Relaxed structures: P63/mmc BN(0001) on P-4m2 InGaAs2(100) [zincblende (110)]

14 cells of BN(0001) on 3 of InGaAs2(100), with [1-100] along [010]; the film is strained by +1.6% and −4.7% in the plane and −0.4% along its normal. The learned potential PET-MAD placed the film on the substrate, for up to three pairs of terminations. DFT then relaxed up to 6 Å on each side of the interface, with the rest of the substrate held and the rest of the film rigid, and the same atoms of each slab alone.

The strained slab of P63/mmc BN(0001) alone (84 B and 84 N atoms), relaxed in r2SCAN+rVV10:
168
Lattice="4.1287 0 0 0 17.7871 0 0 0 30.24" pbc="T T F"
B 1.161 0.207 6.884
N 3.891 0.207 6.886
N 1.827 1.478 6.886
B 3.226 1.478 6.884
B 1.161 2.748 6.884
N 3.891 2.748 6.886
N 1.827 4.019 6.886
B 3.226 4.019 6.884
B 1.161 5.289 6.884
N 3.891 5.289 6.886
N 1.827 6.56 6.886
B 3.225 6.56 6.884
B 1.161 7.83 6.884
N 3.891 7.83 6.886
N 1.826 9.101 6.886
B 3.225 9.101 6.884
B 1.161 10.371 6.884
N 3.891 10.371 6.886
N 1.826 11.642 6.886
B 3.225 11.642 6.884
B 1.161 12.912 6.884
N 3.891 12.912 6.886
N 1.827 14.183 6.886
B 3.226 14.183 6.883
B 1.161 15.453 6.884
N 3.891 15.453 6.886
N 1.827 16.724 6.886
B 3.226 16.724 6.884
N 1.215 0.239 10.197
B 3.944 0.24 10.198
B 1.88 1.51 10.198
N 3.279 1.51 10.197
N 1.215 2.781 10.197
B 3.944 2.781 10.197
B 1.88 4.051 10.198
N 3.279 4.052 10.197
N 1.215 5.322 10.197
B 3.944 5.322 10.198
B 1.88 6.593 10.198
N 3.279 6.592 10.197
N 1.214 7.863 10.197
B 3.944 7.863 10.197
B 1.879 9.133 10.197
N 3.278 9.133 10.197
N 1.214 10.403 10.197
B 3.944 10.404 10.198
B 1.879 11.674 10.198
N 3.278 11.674 10.197
N 1.215 12.945 10.197
B 3.945 12.944 10.198
B 1.881 14.215 10.197
N 3.279 14.215 10.197
N 1.215 15.485 10.197
B 3.944 15.486 10.198
B 1.88 16.756 10.198
N 3.279 16.756 10.197
B 1.171 0.242 13.508
N 3.901 0.242 13.508
N 1.837 1.512 13.508
B 3.236 1.512 13.508
B 1.171 2.783 13.508
N 3.901 2.783 13.508
N 1.837 4.053 13.508
B 3.236 4.053 13.508
B 1.171 5.324 13.508
N 3.901 5.324 13.508
N 1.837 6.594 13.508
B 3.236 6.594 13.508
B 1.171 7.865 13.508
N 3.901 7.865 13.508
N 1.837 9.135 13.508
B 3.236 9.136 13.508
B 1.171 10.406 13.508
N 3.901 10.406 13.508
N 1.837 11.676 13.508
B 3.236 11.677 13.508
B 1.171 12.947 13.508
N 3.901 12.947 13.508
N 1.837 14.217 13.508
B 3.236 14.217 13.508
B 1.171 15.488 13.508
N 3.901 15.488 13.508
N 1.837 16.758 13.508
B 3.236 16.759 13.508
N 1.174 0.244 16.732
B 3.904 0.244 16.732
B 1.84 1.515 16.732
N 3.239 1.514 16.732
N 1.174 2.785 16.732
B 3.904 2.785 16.732
B 1.84 4.056 16.732
N 3.239 4.055 16.732
N 1.174 5.326 16.732
B 3.904 5.326 16.732
B 1.84 6.597 16.732
N 3.239 6.596 16.732
N 1.174 7.867 16.732
B 3.904 7.867 16.732
B 1.84 9.138 16.732
N 3.239 9.137 16.732
N 1.174 10.408 16.732
B 3.904 10.408 16.732
B 1.84 11.679 16.732
N 3.239 11.678 16.732
N 1.174 12.949 16.732
B 3.904 12.949 16.732
B 1.84 14.22 16.732
N 3.239 14.219 16.732
N 1.174 15.49 16.732
B 3.904 15.49 16.732
B 1.84 16.761 16.732
N 3.239 16.76 16.732
B 1.131 0.231 20.037
N 3.86 0.231 20.037
N 1.796 1.501 20.037
B 3.195 1.501 20.037
B 1.131 2.772 20.037
N 3.86 2.772 20.037
N 1.796 4.042 20.037
B 3.195 4.042 20.037
B 1.131 5.313 20.037
N 3.86 5.313 20.037
N 1.796 6.583 20.037
B 3.195 6.583 20.037
B 1.131 7.854 20.037
N 3.86 7.854 20.037
N 1.796 9.124 20.037
B 3.195 9.124 20.037
B 1.131 10.395 20.037
N 3.86 10.395 20.037
N 1.796 11.665 20.037
B 3.195 11.665 20.037
B 1.131 12.936 20.037
N 3.86 12.936 20.037
N 1.796 14.206 20.037
B 3.195 14.207 20.037
B 1.131 15.477 20.037
N 3.86 15.477 20.037
N 1.796 16.747 20.037
B 3.195 16.747 20.037
N 1.211 0.232 23.354
B 3.941 0.232 23.357
B 1.877 1.503 23.357
N 3.275 1.503 23.354
N 1.211 2.773 23.354
B 3.941 2.773 23.357
B 1.877 4.044 23.357
N 3.275 4.044 23.354
N 1.211 5.314 23.354
B 3.941 5.314 23.357
B 1.877 6.585 23.357
N 3.275 6.585 23.354
N 1.211 7.855 23.354
B 3.941 7.855 23.357
B 1.877 9.126 23.357
N 3.275 9.126 23.354
N 1.211 10.396 23.354
B 3.941 10.396 23.357
B 1.877 11.667 23.357
N 3.275 11.667 23.354
N 1.211 12.937 23.354
B 3.941 12.937 23.357
B 1.877 14.208 23.357
N 3.275 14.208 23.354
N 1.211 15.478 23.354
B 3.941 15.478 23.357
B 1.877 16.749 23.357
N 3.275 16.749 23.354

The interface (36 As, 84 B, 18 Ga, 18 In and 84 N atoms), relaxed in r2SCAN+rVV10:
240
Lattice="4.1287 0 0 0 17.7871 0 0 0 57.6" pbc="T T F"
As 2.058 4.101 7.27
As 2.058 10.031 7.27
As 2.058 15.96 7.27
In 4.123 5.509 7.909
In 4.123 11.438 7.909
In 4.123 17.367 7.909
As 0 1.605 9.517
Ga 2.066 2.978 9.47
As 0 7.534 9.517
Ga 2.066 8.907 9.47
As 0 13.463 9.517
Ga 2.066 14.836 9.47
As 2.065 4.307 11.586
In 0.001 5.923 11.609
As 2.065 10.236 11.586
In 0.001 11.852 11.609
As 2.065 16.165 11.586
In 0.001 17.781 11.609
As 0 1.602 13.658
Ga 2.064 2.965 13.658
As 0 7.531 13.658
Ga 2.064 8.893 13.658
As 0 13.46 13.658
Ga 2.064 14.823 13.658
In 0 0 15.722
As 2.064 4.327 15.722
In 0 5.929 15.722
As 2.064 10.256 15.722
In 0 11.858 15.722
As 2.064 16.185 15.722
As 0 1.602 17.787
Ga 2.064 2.965 17.787
As 0 7.531 17.787
Ga 2.064 8.893 17.787
As 0 13.46 17.787
Ga 2.064 14.823 17.787
In 0 0 19.851
As 2.064 4.327 19.851
In 0 5.929 19.851
As 2.064 10.256 19.851
In 0 11.858 19.851
As 2.064 16.185 19.851
As 0 1.602 21.915
Ga 2.064 2.965 21.915
As 0 7.531 21.915
Ga 2.064 8.893 21.915
As 0 13.46 21.915
Ga 2.064 14.823 21.915
In 0 0 23.98
As 2.064 4.327 23.98
In 0 5.929 23.98
As 2.064 10.256 23.98
In 0 11.858 23.98
As 2.064 16.185 23.98
Ga 2.065 2.946 26.017
Ga 2.063 8.87 26.016
Ga 2.066 14.796 26.012
As 0.001 1.569 26.087
As 4.128 7.492 26.093
As 0.003 13.42 26.094
As 2.06 4.344 28.07
As 2.067 10.264 28.073
As 2.064 16.2 28.061
In 4.128 0.024 28.25
In 4.125 5.951 28.258
In 0.001 11.876 28.257
Ga 2.055 2.554 29.725
Ga 2.067 8.469 29.724
Ga 2.062 14.408 29.713
As 4.119 1.455 30.49
As 0.002 7.382 30.497
As 4.126 13.318 30.489
N 1.394 0.978 33.821
B 2.793 0.979 33.83
B 0.728 2.248 33.82
N 3.459 2.251 33.843
N 1.394 3.518 33.789
B 2.792 3.519 33.816
B 0.728 4.791 33.805
N 3.457 4.79 33.814
N 1.394 6.06 33.817
B 2.793 6.062 33.833
B 0.728 7.33 33.832
N 1.392 8.601 33.811
B 2.791 8.6 33.834
B 0.726 9.87 33.809
N 3.456 9.871 33.818
N 1.393 11.139 33.809
B 2.792 11.144 33.83
B 0.725 12.41 33.827
N 1.392 13.681 33.821
B 2.79 13.683 33.835
B 0.727 14.952 33.809
N 3.456 14.953 33.817
N 1.393 16.224 33.786
B 2.792 16.224 33.809
B 0.725 17.495 33.81
N 3.455 17.495 33.827
N 3.458 7.332 33.869
N 3.455 12.415 33.86
B 1.536 0.976 37.126
N 2.933 0.974 37.126
N 0.868 2.246 37.126
B 3.598 2.245 37.126
B 1.534 3.516 37.128
N 2.933 3.516 37.127
N 0.869 4.787 37.127
B 3.599 4.786 37.128
B 1.534 6.058 37.13
N 2.934 6.057 37.132
N 0.868 7.327 37.133
B 3.598 7.329 37.132
B 1.534 8.597 37.133
N 2.932 8.598 37.134
N 0.868 9.868 37.131
B 3.597 9.868 37.133
B 1.533 11.14 37.132
N 2.932 11.139 37.133
N 0.867 12.411 37.132
B 3.597 12.409 37.131
B 1.534 13.681 37.13
N 2.933 13.68 37.13
N 0.867 14.951 37.126
B 3.597 14.95 37.127
B 1.534 16.221 37.126
N 2.933 16.221 37.125
N 0.871 17.493 37.125
B 3.599 17.491 37.125
N 1.336 0.985 40.395
B 2.735 0.985 40.395
B 0.67 2.255 40.395
N 3.4 2.255 40.395
N 1.336 3.526 40.395
B 2.735 3.526 40.395
B 0.67 4.796 40.395
N 3.4 4.796 40.395
N 1.336 6.067 40.395
B 2.735 6.067 40.395
B 0.67 7.337 40.395
N 3.4 7.337 40.395
N 1.336 8.608 40.395
B 2.735 8.608 40.395
B 0.67 9.878 40.395
N 3.4 9.878 40.395
N 1.336 11.149 40.395
B 2.735 11.149 40.395
B 0.67 12.419 40.395
N 3.4 12.419 40.395
N 1.336 13.69 40.395
B 2.735 13.69 40.395
B 0.67 14.96 40.395
N 3.4 14.96 40.395
N 1.336 16.231 40.395
B 2.735 16.231 40.395
B 0.67 17.501 40.395
N 3.4 17.501 40.395
B 1.339 0.987 43.618
N 2.738 0.987 43.619
N 0.673 2.257 43.619
B 3.403 2.257 43.618
B 1.339 3.528 43.618
N 2.738 3.528 43.619
N 0.673 4.798 43.619
B 3.403 4.798 43.618
B 1.339 6.069 43.618
N 2.738 6.069 43.619
N 0.673 7.339 43.619
B 3.403 7.339 43.618
B 1.339 8.61 43.618
N 2.738 8.61 43.619
N 0.673 9.88 43.619
B 3.403 9.88 43.618
B 1.339 11.151 43.618
N 2.738 11.151 43.619
N 0.673 12.421 43.619
B 3.403 12.421 43.618
B 1.339 13.692 43.618
N 2.738 13.692 43.619
N 0.673 14.962 43.619
B 3.403 14.962 43.618
B 1.339 16.233 43.618
N 2.738 16.233 43.619
N 0.673 17.503 43.619
B 3.403 17.503 43.618
N 1.295 0.974 46.924
B 2.694 0.974 46.924
B 0.63 2.244 46.924
N 3.359 2.244 46.924
N 1.295 3.515 46.924
B 2.694 3.515 46.924
B 0.63 4.785 46.924
N 3.359 4.785 46.924
N 1.295 6.056 46.924
B 2.694 6.056 46.924
B 0.63 7.326 46.924
N 3.359 7.326 46.924
N 1.295 8.597 46.924
B 2.694 8.597 46.924
B 0.63 9.867 46.924
N 3.359 9.867 46.924
N 1.295 11.138 46.924
B 2.694 11.138 46.924
B 0.63 12.408 46.924
N 3.359 12.408 46.924
N 1.295 13.679 46.924
B 2.694 13.679 46.924
B 0.63 14.949 46.924
N 3.359 14.949 46.924
N 1.295 16.22 46.924
B 2.694 16.22 46.924
B 0.63 17.49 46.924
N 3.359 17.49 46.924
B 1.376 0.975 50.244
N 2.774 0.975 50.241
N 0.71 2.245 50.241
B 3.44 2.246 50.244
B 1.376 3.516 50.244
N 2.774 3.516 50.241
N 0.71 4.787 50.241
B 3.44 4.787 50.244
B 1.376 6.057 50.244
N 2.774 6.057 50.241
N 0.71 7.328 50.241
B 3.44 7.328 50.244
B 1.376 8.598 50.244
N 2.774 8.598 50.241
N 0.71 9.869 50.241
B 3.44 9.869 50.244
B 1.376 11.139 50.244
N 2.774 11.139 50.241
N 0.71 12.41 50.241
B 3.44 12.41 50.244
B 1.376 13.68 50.244
N 2.774 13.68 50.241
N 0.71 14.951 50.241
B 3.44 14.951 50.244
B 1.376 16.221 50.244
N 2.774 16.221 50.241
N 0.71 17.492 50.241
B 3.44 17.492 50.244
